Relaxed structures from a DFT study of SiMe3(OH) adsorbed on α-cristobalite SiO2(101) with 2.4 OSiMe3 and 2.4 OH per nm²

They can include metastable forms and reference structures, such as a clean host or a free molecule. Learned potentials proposed many of the starting structures, and made any amorphous part.

A slab (C15H58O65Si37), relaxed in r2SCAN+rVV10 with the first 40 atoms held:
175
Lattice="12.8567 0 0 -2.0524 12.6918 0 0 0 33" pbc="T T F"
H 7.08 2.814 5
H 3.353 5.987 5
H -0.375 9.16 5
H 8.755 12.333 5
H 1.73 0.184 5.474
H 10.859 3.357 5.474
H 7.132 6.53 5.474
H 3.405 9.703 5.474
O 5.86 1.102 6.332
O 2.133 4.275 6.332
O 11.262 7.448 6.332
O 7.535 10.621 6.332
Si 6.589 2.542 6.355
Si 2.862 5.715 6.355
Si -0.866 8.888 6.355
Si 8.264 12.061 6.355
Si 2.254 0.294 6.843
O 9.267 0.518 6.773
Si 11.383 3.467 6.843
O 5.539 3.691 6.773
Si 7.656 6.64 6.843
O 1.812 6.864 6.773
Si 3.929 9.813 6.843
O 10.941 10.037 6.773
O 0 2.816 6.898
O 9.129 5.989 6.898
O 5.402 9.162 6.898
O 1.675 12.335 6.898
Si 5.232 0.017 7.345
O 2.383 1.84 7.29
Si 1.505 3.19 7.345
O 11.512 5.013 7.29
Si 10.634 6.363 7.345
O 7.785 8.186 7.29
Si 6.907 9.536 7.345
O 4.058 11.358 7.29
O 7.806 2.577 7.414
O 4.078 5.75 7.414
O 0.351 8.923 7.414
O 9.48 12.096 7.414
Si 9.102 1.722 7.84
Si 1.651 8.068 7.836
Si 10.779 11.24 7.845
O 10.411 2.67 7.866
Si 5.376 4.887 7.852
O 6.678 5.847 7.867
O 2.957 9.017 7.866
O -0.772 12.192 7.865
O 5.273 0.663 8.825
O 1.538 3.824 8.839
O 10.644 6.956 8.848
O 6.942 10.154 8.842
O 8.875 1.13 9.32
O 5.188 4.279 9.337
O 1.444 7.472 9.317
O 10.59 10.651 9.335
O 0.366 1.949 10.207
O 2.111 11.432 10.185
Si 4.805 0.221 10.304
Si 1.055 3.407 10.323
O 5.876 8.26 10.298
Si 6.507 9.752 10.342
O 9.496 5.13 10.368
Si 10.196 6.585 10.357
O 11.042 0.562 10.712
O 3.633 6.95 10.722
Si 9.559 1.196 10.779
Si 5.812 4.3 10.831
Si 2.134 7.541 10.771
O -0.103 10.138 10.787
Si -1.601 10.732 10.805
O 3.681 1.236 10.861
O 7.315 3.719 10.853
O -0.025 4.458 10.904
O 9.134 7.681 10.881
O 5.386 10.774 10.898
O 6.063 0.263 11.31
Si 12.519 0.93 11.25
O 9.679 2.707 11.338
O 11.492 6.653 11.317
Si 5.116 7.232 11.285
O 2.23 9.057 11.324
Si 1.411 10.445 11.263
O -1.521 12.262 11.34
O 2.295 3.404 11.355
Si 8.806 4.077 11.397
O 5.893 5.826 11.38
O 7.761 9.839 11.351
O 8.661 0.303 11.773
O 4.879 3.401 11.794
Si -0.115 5.776 11.843
O 1.249 6.643 11.762
O 10.355 9.859 11.809
Si 5.271 12.092 11.835
Si 3.534 2.501 11.864
Si 9.017 8.954 11.866
O 12.497 1.563 12.747
O 5.13 7.797 12.82
O 1.506 11.075 12.754
H 12.068 2.416 12.868
O 8.844 4.588 12.919
H 0.991 11.865 12.945
H 4.865 8.708 12.99
H 8.209 5.216 13.323
O 3.269 1.96 13.352
O -0.302 5.375 13.387
O 8.785 8.472 13.378
O 5.074 11.648 13.367
H -0.033 8.458 13.519
H 7.091 2.063 13.628
H 5.44 1.465 13.82
H 6.613 6.792 13.774
H -0.89 12.44 13.841
H 11.129 8.105 13.867
H 4.23 5.459 14.107
H 9.182 11.48 14.121
H 4.896 3.832 14.235
C 6.41 1.539 14.306
H 1.108 3.664 14.283
O 7.089 6.166 14.339
C -0.719 8.063 14.276
H 6.386 10.133 14.376
H 9.448 0.609 14.629
H 2.197 6.865 14.559
H 10.602 10.566 14.622
C -0.317 12.642 14.748
Si 2.482 1.655 14.785
C 4.668 4.733 14.799
Si -0.205 6.338 14.751
Si 5.047 12.573 14.759
Si 8.598 9.176 14.872
C 9.557 10.77 14.863
H 0.412 11.844 14.906
C 1.162 2.93 15.087
H 6.237 8.521 15.08
H -0.664 8.737 15.135
C 6.786 9.458 15.132
H 6.293 2.159 15.194
H 0.183 2.455 15.165
C 8.81 0.205 15.42
C 1.55 6.494 15.358
H 3.907 4.5 15.543
H 2.99 11.463 15.543
H 7.928 3.729 15.637
H 10.542 5.396 15.591
Si 6.181 5.489 15.567
H -1.031 12.583 15.574
H 1.974 5.566 15.733
H 9.529 11.265 15.837
H 7.256 12.03 15.848
C 3.995 11.602 15.949
H 1.35 3.465 16.02
C 11.552 5.5 15.992
H 4.415 0.875 16.145
H 8.867 7.04 16.074
H 6.598 9.891 16.116
H 4.423 10.609 16.101
H 8.737 0.971 16.198
C 3.659 1.653 16.23
H 11.933 4.498 16.198
H 1.579 7.228 16.168
C 9.229 8.058 16.215
H 10.315 8.03 16.266
H 4.163 2.602 16.402
C 7.374 4.309 16.378
H 4.833 7.396 16.46
C 5.605 6.726 16.844
H 11.493 6.041 16.939
H 3.912 12.084 16.925
H 8.101 4.867 16.975
H 3.06 1.428 17.119
H 6.867 3.613 17.051
H 6.418 7.332 17.248
H 8.859 8.419 17.18
H 5.161 6.168 17.676

A slab (C15H58O65Si37), relaxed in r2SCAN+rVV10 with the first 40 atoms held:
175
Lattice="12.8567 0 0 -2.0524 12.6918 0 0 0 33" pbc="T T F"
H 7.08 2.814 5
H 3.353 5.987 5
H -0.375 9.16 5
H 8.755 12.333 5
H 1.73 0.184 5.474
H 10.859 3.357 5.474
H 7.132 6.53 5.474
H 3.405 9.703 5.474
O 5.86 1.102 6.332
O 2.133 4.275 6.332
O 11.262 7.448 6.332
O 7.535 10.621 6.332
Si 6.589 2.542 6.355
Si 2.862 5.715 6.355
Si -0.866 8.888 6.355
Si 8.264 12.061 6.355
Si 2.254 0.294 6.843
O 9.267 0.518 6.773
Si 11.383 3.467 6.843
O 5.539 3.691 6.773
Si 7.656 6.64 6.843
O 1.812 6.864 6.773
Si 3.929 9.813 6.843
O 10.941 10.037 6.773
O 0 2.816 6.898
O 9.129 5.989 6.898
O 5.402 9.162 6.898
O 1.675 12.335 6.898
Si 5.232 0.017 7.345
O 2.383 1.84 7.29
Si 1.505 3.19 7.345
O 11.512 5.013 7.29
Si 10.634 6.363 7.345
O 7.785 8.186 7.29
Si 6.907 9.536 7.345
O 4.058 11.358 7.29
O 7.806 2.577 7.414
O 4.078 5.75 7.414
O 0.351 8.923 7.414
O 9.48 12.096 7.414
Si 9.1 1.716 7.835
Si 1.651 8.069 7.833
Si 10.78 11.24 7.841
O 10.406 2.669 7.868
Si 5.38 4.887 7.862
O 6.679 5.85 7.864
O 2.956 9.02 7.865
O -0.773 12.194 7.865
O 5.278 0.668 8.827
O 1.515 3.838 8.832
O 10.623 6.971 8.847
O 6.937 10.161 8.84
O 8.873 1.052 9.284
O 1.447 7.476 9.313
O 10.61 10.64 9.329
O 5.242 4.288 9.36
O 0.449 1.905 10.203
O 2.237 11.401 10.209
Si 4.897 0.205 10.325
Si 1.101 3.379 10.325
O 6.003 8.218 10.321
O 9.588 5.1 10.382
Si 10.265 6.56 10.371
Si 6.585 9.724 10.353
O 11.119 0.485 10.588
O 3.711 6.964 10.602
Si 9.633 1.108 10.703
Si 2.201 7.507 10.736
O -0.014 10.142 10.691
Si -1.521 10.705 10.769
O 7.39 3.738 10.873
Si 5.88 4.31 10.855
O 3.781 1.186 10.957
O 0.016 4.378 10.989
O 9.204 7.596 11.017
O 5.467 10.704 10.988
Si 12.561 0.877 11.207
O 9.769 2.631 11.194
Si 1.48 10.415 11.245
O 6.195 0.249 11.279
O 2.398 3.399 11.275
O 11.614 6.644 11.252
Si 5.154 7.232 11.287
O 2.269 9.011 11.34
O 7.901 9.844 11.28
O -1.462 12.222 11.341
Si 8.918 3.999 11.371
O 5.923 5.825 11.432
O 1.369 6.552 11.721
O 8.787 0.234 11.758
O 4.956 3.396 11.82
Si -0.034 5.754 11.846
O 10.493 9.786 11.784
Si 3.601 2.513 11.877
Si 9.113 8.956 11.875
Si 5.37 12.067 11.862
O 12.451 1.505 12.699
O 1.508 11.042 12.741
H 11.973 2.336 12.798
O 5.02 7.86 12.781
O 9.072 4.324 12.925
H 4.614 8.729 12.859
H 1.001 11.845 12.896
O 3.245 2.065 13.375
O -0.257 5.475 13.411
H 0.275 8.534 13.358
O 8.841 8.635 13.439
O 5.153 11.693 13.409
H 8.813 5.108 13.461
H 8.33 11.801 13.496
H 7.14 2.027 13.603
H 5.444 1.561 13.743
H 10.024 11.374 13.772
H 11.476 8.345 13.94
H -0.794 12.456 13.949
H 0.853 3.587 14.195
C -0.331 8.226 14.213
C 9.03 11.383 14.223
C 6.394 1.581 14.27
H 2.486 6.764 14.289
H 8.361 7.028 14.26
H 5.703 4.586 14.394
H 6.162 9.932 14.493
O 8.473 6.159 14.675
Si 0.07 6.476 14.71
C 1.856 0.003 14.832
Si 2.45 1.77 14.801
H 5.383 6.279 14.75
Si 8.592 9.658 14.753
Si 4.892 12.584 14.797
H 0.6 11.958 14.942
C 0.993 2.904 15.031
H -0.107 8.922 15.026
H 0.073 2.326 15.137
H 6.285 2.25 15.123
C 1.887 6.4 15.129
H 6.539 8.339 15.12
H 9.072 12.06 15.077
C 5.748 5.343 15.181
C 6.802 9.396 15.194
H 2.738 11.442 15.167
H 9.226 0.727 15.25
H 8.465 3.313 15.368
H 2.234 5.395 15.371
H -0.861 12.577 15.694
C 8.489 0.143 15.805
H 10.792 5.917 15.763
C 3.647 11.586 15.754
H 1.118 3.505 15.934
Si 7.474 5.527 15.856
H 5.051 5.054 15.972
H 2.1 7.043 15.987
H 10.716 9.52 16.011
H 4.061 10.595 15.96
C 11.834 5.892 16.094
C 9.706 9.132 16.146
H 4.454 1.34 16.226
C 3.628 2.049 16.216
H 4.045 3.058 16.188
H 9.77 8.047 16.232
H 6.563 9.731 16.204
H 6.91 11.918 16.151
C 8.276 3.901 16.267
H 12.068 4.866 16.384
H 8.212 0.73 16.686
H 3.38 12.038 16.711
H 9.233 4.067 16.767
H 7.648 3.309 16.939
H -0.925 6.529 16.976
H 9.32 9.52 17.093
H 3.079 1.94 17.156
H 7.046 7.57 17.258
C 7.47 6.576 17.4
H 8.48 6.691 17.799
H 6.872 6.071 18.165

A slab (C15H58O65Si37), relaxed in r2SCAN+rVV10 with the first 40 atoms held:
175
Lattice="12.8567 0 0 -2.0524 12.6918 0 0 0 33" pbc="T T F"
H 7.08 2.814 5
H 3.353 5.987 5
H -0.375 9.16 5
H 8.755 12.333 5
H 1.73 0.184 5.474
H 10.859 3.357 5.474
H 7.132 6.53 5.474
H 3.405 9.703 5.474
O 5.86 1.102 6.332
O 2.133 4.275 6.332
O 11.262 7.448 6.332
O 7.535 10.621 6.332
Si 6.589 2.542 6.355
Si 2.862 5.715 6.355
Si -0.866 8.888 6.355
Si 8.264 12.061 6.355
Si 2.254 0.294 6.843
O 9.267 0.518 6.773
Si 11.383 3.467 6.843
O 5.539 3.691 6.773
Si 7.656 6.64 6.843
O 1.812 6.864 6.773
Si 3.929 9.813 6.843
O 10.941 10.037 6.773
O 0 2.816 6.898
O 9.129 5.989 6.898
O 5.402 9.162 6.898
O 1.675 12.335 6.898
Si 5.232 0.017 7.345
O 2.383 1.84 7.29
Si 1.505 3.19 7.345
O 11.512 5.013 7.29
Si 10.634 6.363 7.345
O 7.785 8.186 7.29
Si 6.907 9.536 7.345
O 4.058 11.358 7.29
O 7.806 2.577 7.414
O 4.078 5.75 7.414
O 0.351 8.923 7.414
O 9.48 12.096 7.414
Si 9.104 1.722 7.833
Si 5.377 4.893 7.844
Si 1.648 8.068 7.843
O 10.411 2.671 7.865
O 6.681 5.846 7.865
O 2.957 9.016 7.866
Si 10.777 11.234 7.855
O -0.773 12.188 7.865
O 5.26 0.623 8.841
O 1.545 3.798 8.848
O 10.674 7.003 8.83
O 6.92 10.157 8.845
O 8.885 1.119 9.307
O 5.186 4.293 9.329
O 1.431 7.495 9.333
O 10.584 10.639 9.346
O 9.637 5.044 10.196
Si 4.86 0.166 10.335
O 0.544 1.845 10.275
Si 1.157 3.337 10.348
Si 10.268 6.529 10.32
O 5.894 8.209 10.252
Si 6.517 9.698 10.341
O 2.16 11.375 10.287
O 11.124 0.585 10.62
Si 9.621 1.149 10.739
O 7.394 3.777 10.719
O 3.638 6.947 10.67
Si 5.877 4.316 10.789
Si 2.132 7.507 10.786
O -0.107 10.092 10.771
Si -1.62 10.655 10.829
O 3.746 1.167 10.935
O 9.161 7.526 10.941
O 0.035 4.324 10.964
O 5.411 10.689 10.986
Si 8.896 4.057 11.246
O 6.16 0.234 11.283
Si 12.574 0.874 11.277
O 9.693 2.655 11.33
O 2.445 3.403 11.319
O 11.565 6.556 11.276
Si 5.111 7.222 11.27
O 7.802 9.742 11.309
Si 1.38 10.402 11.323
O 5.907 5.821 11.391
O 2.173 8.997 11.43
O -1.555 12.161 11.421
O 8.775 0.201 11.718
O 5.032 3.349 11.756
O 1.298 6.535 11.756
O 10.363 9.719 11.81
Si 3.667 2.492 11.862
Si -0.066 5.674 11.851
Si 9.008 8.838 11.885
Si 5.346 12.058 11.856
O 8.954 4.679 12.741
O 12.473 1.504 12.767
O 5.067 7.836 12.771
O 1.358 11.058 12.819
H 12.105 2.387 12.872
H 8.444 5.474 12.923
H 4.685 8.71 12.898
H 1.145 11.997 12.886
O 3.441 2.021 13.381
H 7.741 2.147 13.434
O -0.288 5.292 13.396
H -0.15 8.317 13.397
O 8.703 8.373 13.385
O 5.144 11.752 13.418
H 3.543 5.107 13.806
H 11.014 8.001 13.779
H 6.059 1.876 13.896
H 6.705 6.086 14.046
H 9.949 0.424 14.232
C 7.091 1.798 14.24
C -0.832 7.968 14.179
H 5.075 4.381 14.304
H 6.349 9.9 14.269
H 0.902 3.533 14.432
C 4.029 4.519 14.59
H 10.909 10.643 14.613
H -1.649 12.377 14.642
Si 7.546 0.054 14.724
Si -0.321 6.274 14.748
Si 3.245 2.845 14.826
H 2.087 6.835 14.793
Si 7.954 8.079 14.837
C 7.359 6.315 14.892
H 1.044 10.914 14.865
H 8.152 5.569 14.953
H -0.775 8.687 14.996
C 9.378 0.02 15.071
H 0.992 1.899 15.082
H 7.227 2.49 15.076
C 6.499 9.21 15.098
C 1.418 2.901 15.158
H 5.579 8.636 15.223
C -1.839 11.505 15.276
H 7.697 11.707 15.272
H 4.011 5.112 15.506
H 10.364 5.353 15.491
C 1.36 6.461 15.518
H 6.744 6.199 15.789
O 0.991 11.28 15.756
H 10.053 11.675 15.762
H 9.602 0.637 15.947
C 11.365 5.43 15.919
H 1.748 5.539 15.947
H 3.451 11.989 15.899
H 6.647 9.805 16.001
H 5.192 2.034 16.122
H 11.721 4.413 16.105
H 10.062 7.748 16.128
H 3.868 0.865 16.17
C 4.11 1.929 16.186
H 1.203 3.284 16.159
C 9.178 8.378 16.202
H 9.506 9.418 16.215
C 4.508 12.093 16.153
H 1.291 7.202 16.321
H 4.87 11.109 16.454
Si -0.472 11.303 16.532
H 11.293 5.94 16.882
H 6.632 0.064 17.018
H -0.632 8.835 17.05
H 1.562 1.016 17.204
H 3.792 2.329 17.152
H 8.699 8.17 17.163
C -0.655 9.776 17.6
C 1.591 0.053 17.713
H 11.265 9.802 18.164
H 2.483 0.033 18.343
H 0.165 9.754 18.324
H -1.333 12.687 18.37

A slab (C15H58O65Si37), relaxed in r2SCAN+rVV10 with the first 40 atoms held:
175
Lattice="12.8567 0 0 -2.0524 12.6918 0 0 0 33" pbc="T T F"
H 7.08 2.814 5
H 3.353 5.987 5
H -0.375 9.16 5
H 8.755 12.333 5
H 1.73 0.184 5.474
H 10.859 3.357 5.474
H 7.132 6.53 5.474
H 3.405 9.703 5.474
O 5.86 1.102 6.332
O 2.133 4.275 6.332
O 11.262 7.448 6.332
O 7.535 10.621 6.332
Si 6.589 2.542 6.355
Si 2.862 5.715 6.355
Si -0.866 8.888 6.355
Si 8.264 12.061 6.355
Si 2.254 0.294 6.843
O 9.267 0.518 6.773
Si 11.383 3.467 6.843
O 5.539 3.691 6.773
Si 7.656 6.64 6.843
O 1.812 6.864 6.773
Si 3.929 9.813 6.843
O 10.941 10.037 6.773
O 0 2.816 6.898
O 9.129 5.989 6.898
O 5.402 9.162 6.898
O 1.675 12.335 6.898
Si 5.232 0.017 7.345
O 2.383 1.84 7.29
Si 1.505 3.19 7.345
O 11.512 5.013 7.29
Si 10.634 6.363 7.345
O 7.785 8.186 7.29
Si 6.907 9.536 7.345
O 4.058 11.358 7.29
O 7.806 2.577 7.414
O 4.078 5.75 7.414
O 0.351 8.923 7.414
O 9.48 12.096 7.414
Si 9.109 1.721 7.839
Si 5.378 4.894 7.841
Si 1.648 8.066 7.838
Si 10.777 11.232 7.848
O 10.409 2.677 7.864
O 6.681 5.848 7.865
O 2.955 9.017 7.866
O -0.776 12.189 7.867
O 5.224 0.638 8.841
O 1.544 3.801 8.847
O 10.667 7.017 8.828
O 6.925 10.175 8.837
O 8.947 1.107 9.317
O 5.197 4.298 9.328
O 1.437 7.455 9.313
O 10.582 10.583 9.314
O 9.684 5.057 10.209
O 5.89 8.23 10.219
Si 4.844 0.192 10.348
O 0.555 1.883 10.314
Si 10.291 6.55 10.328
Si 6.524 9.713 10.331
O 2.119 11.418 10.29
Si 1.163 3.376 10.361
O 3.665 6.891 10.626
O 11.172 0.597 10.721
O 7.429 3.798 10.69
Si 2.175 7.502 10.745
O -0.08 9.996 10.723
Si 9.665 1.157 10.763
Si 5.918 4.343 10.771
Si -1.577 10.605 10.773
O 3.773 1.207 11.013
O 0.076 4.401 10.967
O 9.17 7.521 10.979
O 5.426 10.7 10.993
O 6.179 0.252 11.248
Si 8.927 4.069 11.245
Si 5.123 7.227 11.231
Si 12.661 0.842 11.304
O 9.704 2.665 11.335
O 2.472 3.456 11.311
O 11.593 6.615 11.274
O 2.293 9.015 11.302
O 7.812 9.745 11.295
Si 1.396 10.365 11.292
O -1.445 12.128 11.29
O 5.961 5.852 11.366
O 8.793 0.211 11.727
O 5.073 3.399 11.763
O 1.329 6.607 11.776
O 10.381 9.728 11.794
Si 5.356 12.082 11.839
Si 3.696 2.567 11.875
Si -0.036 5.742 11.861
Si 9.019 8.856 11.89
O 8.951 4.697 12.74
O 5.047 7.862 12.725
O -0.223 1.398 12.822
H 4.613 8.717 12.819
O 1.372 10.902 12.813
H 8.454 5.508 12.884
H 0.737 11.579 13.108
H 7.658 2.177 13.321
H 0.471 0.999 13.379
O 3.465 2.227 13.449
O -0.258 5.403 13.413
O 8.704 8.45 13.412
O 5.128 11.799 13.405
H 3.347 5.378 13.528
H -0.289 8.476 13.605
H 6.706 6.121 13.815
H 10.891 7.96 13.802
H 5.989 1.983 13.856
H 4.957 4.8 13.977
H 10.705 10.509 14.119
O 1.883 0.062 14.196
H 2.599 0.718 14.169
C 7.029 1.876 14.162
H 6.315 9.943 14.237
C 3.93 4.907 14.325
C -0.997 8 14.292
H 9.849 0.573 14.39
H 0.86 3.723 14.377
H 9.944 12.049 14.527
Si 7.447 0.14 14.692
C 7.251 6.335 14.736
Si 3.253 3.242 14.777
Si -0.376 6.327 14.789
Si 7.878 8.086 14.806
H 8.031 5.586 14.885
H 1.966 7.097 14.874
C 10.555 11.231 14.921
H 7.228 2.589 14.967
C 6.456 9.259 15.074
C 9.242 0.128 15.183
H 1.074 2.203 15.222
C 1.439 3.225 15.153
H 3.936 5.592 15.175
H -1.092 8.652 15.161
H 5.525 8.703 15.202
H 0.951 10.104 15.266
H 10.355 5.274 15.447
H 7.577 11.822 15.384
H 6.532 6.211 15.551
C 1.274 6.654 15.595
Si -0.714 11.932 15.56
H 9.983 10.75 15.712
H 3.246 12.197 15.659
C 11.339 5.375 15.908
H 1.754 5.788 16.043
H 6.614 9.86 15.972
C 4.27 12.213 16.037
H 9.386 0.733 16.084
H 5.259 2.604 16.112
H 1.227 3.704 16.111
H 11.73 4.367 16.058
C 0.562 10.688 16.101
C 4.18 2.498 16.212
H 9.946 7.662 16.15
H 3.964 1.434 16.332
C 8.997 8.174 16.296
H 4.53 11.192 16.326
H 1.115 7.395 16.385
H 9.205 9.193 16.621
H 1.405 11.186 16.586
H 0.114 1.006 16.835
H 0.13 9.999 16.834
H 6.351 0.151 16.928
H 11.218 5.843 16.888
C 0.974 0.357 17.012
H 3.874 2.997 17.136
H 8.477 7.673 17.118
H 1.817 0.983 17.31
H -1.323 12.407 17.865

A slab (C12H48O64Si36), relaxed in r2SCAN+rVV10 with the first 40 atoms held:
160
Lattice="12.8567 0 0 -2.0524 12.6918 0 0 0 29" pbc="T T F"
H 7.08 2.814 5
H 3.353 5.987 5
H -0.375 9.16 5
H 8.755 12.333 5
H 1.73 0.184 5.474
H 10.859 3.357 5.474
H 7.132 6.53 5.474
H 3.405 9.703 5.474
O 5.86 1.102 6.332
O 2.133 4.275 6.332
O 11.262 7.448 6.332
O 7.535 10.621 6.332
Si 6.589 2.542 6.355
Si 2.862 5.715 6.355
Si -0.866 8.888 6.355
Si 8.264 12.061 6.355
Si 2.254 0.294 6.843
O 9.267 0.518 6.773
Si 11.383 3.467 6.843
O 5.539 3.691 6.773
Si 7.656 6.64 6.843
O 1.812 6.864 6.773
Si 3.929 9.813 6.843
O 10.941 10.037 6.773
O 0 2.816 6.898
O 9.129 5.989 6.898
O 5.402 9.162 6.898
O 1.675 12.335 6.898
Si 5.232 0.017 7.345
O 2.383 1.84 7.29
Si 1.505 3.19 7.345
O 11.512 5.013 7.29
Si 10.634 6.363 7.345
O 7.785 8.186 7.29
Si 6.907 9.536 7.345
O 4.058 11.358 7.29
O 7.806 2.577 7.414
O 4.078 5.75 7.414
O 0.351 8.923 7.414
O 9.48 12.096 7.414
Si 9.103 1.723 7.839
Si 1.649 8.069 7.834
Si 10.778 11.237 7.847
O 10.412 2.669 7.866
Si 5.376 4.889 7.854
O 6.681 5.844 7.865
O 2.956 9.017 7.866
O -0.773 12.19 7.866
O 5.275 0.655 8.828
O 1.534 3.803 8.847
O 10.68 6.98 8.837
O 6.923 10.146 8.851
O 8.883 1.14 9.324
O 5.184 4.294 9.345
O 1.425 7.471 9.31
O 10.582 10.64 9.333
O 9.564 5.063 10.237
O 2.143 11.415 10.212
Si 4.839 0.205 10.314
O 0.461 1.882 10.257
Si 1.099 3.365 10.34
Si 10.234 6.534 10.321
O 5.884 8.233 10.301
Si 6.519 9.718 10.358
O 11.079 0.585 10.678
O 3.635 6.922 10.658
O -0.086 10.11 10.739
Si 9.585 1.181 10.774
O 7.338 3.749 10.796
Si 5.829 4.322 10.831
Si 2.139 7.51 10.753
Si -1.596 10.67 10.8
O 3.728 1.223 10.891
O -0.009 4.381 10.936
O 9.128 7.566 10.881
O 5.418 10.727 10.98
O 6.118 0.25 11.292
Si 12.552 0.88 11.273
O 2.358 3.408 11.346
Si 8.839 4.079 11.304
O 11.503 6.579 11.314
Si 5.09 7.229 11.295
O 2.228 9.021 11.332
O 7.808 9.778 11.328
Si 1.415 10.415 11.259
O 9.66 2.686 11.372
O 5.896 5.835 11.407
O -1.545 12.181 11.386
O 1.262 6.594 11.737
O 8.722 0.254 11.762
O 4.933 3.403 11.809
Si -0.093 5.719 11.847
Si 9.034 8.859 11.848
O 10.394 9.732 11.782
Si 3.59 2.505 11.874
Si 5.309 12.081 11.864
O 12.5 1.486 12.778
O 8.882 4.717 12.795
O 4.991 7.833 12.797
O 1.459 11.028 12.759
H 12.117 2.36 12.905
H 8.533 5.605 12.924
H 4.612 8.709 12.912
H 1.026 11.873 12.916
O 8.791 8.341 13.35
O 3.322 1.978 13.362
H 7.449 2.136 13.442
O -0.266 5.345 13.4
O 5.089 11.744 13.421
H 0.195 8.48 13.625
H 5.758 1.844 13.848
H 11.364 8.078 13.946
C 6.776 1.781 14.228
H 9.263 11.315 14.153
H 1.005 3.542 14.322
H 2.426 6.688 14.29
C -0.483 8.033 14.357
H 6.327 9.964 14.401
H -0.61 12.397 14.389
H 9.699 0.471 14.541
Si 7.269 0.064 14.747
H 10.642 10.349 14.676
Si 0.034 6.286 14.75
Si 2.68 1.784 14.878
Si 8.584 9.023 14.858
C 9.599 10.586 14.895
H 0.257 2.172 15.138
H 6.869 2.481 15.062
C 1.144 2.807 15.114
C 1.856 6.308 15.142
H 6.244 8.328 15.052
C 6.767 9.284 15.131
H 0.982 11.98 15.059
C 0.157 12.69 15.114
H -0.449 8.664 15.25
C 9.027 0.164 15.347
H 2.258 5.33 15.406
H 3.082 11.962 15.719
H 10.84 5.429 15.81
H 7.342 11.918 15.758
H 4.272 3.352 15.933
H 9.564 11.074 15.873
H 8.735 6.832 15.993
H 2.041 6.983 15.983
C 4.122 11.998 16.046
H 9.091 0.923 16.132
H 4.831 1.692 16.144
C 3.947 2.327 16.129
H 1.204 3.342 16.063
C 11.883 5.527 16.117
H 10.265 7.704 16.131
C 9.183 7.818 16.138
H 6.583 9.688 16.129
H -0.299 12.583 16.103
H 4.44 10.971 16.241
H -0.607 4.53 16.36
H -0.945 6.129 17.028
H 4.164 12.548 16.988
H 3.501 2.304 17.127
H 8.89 8.166 17.132
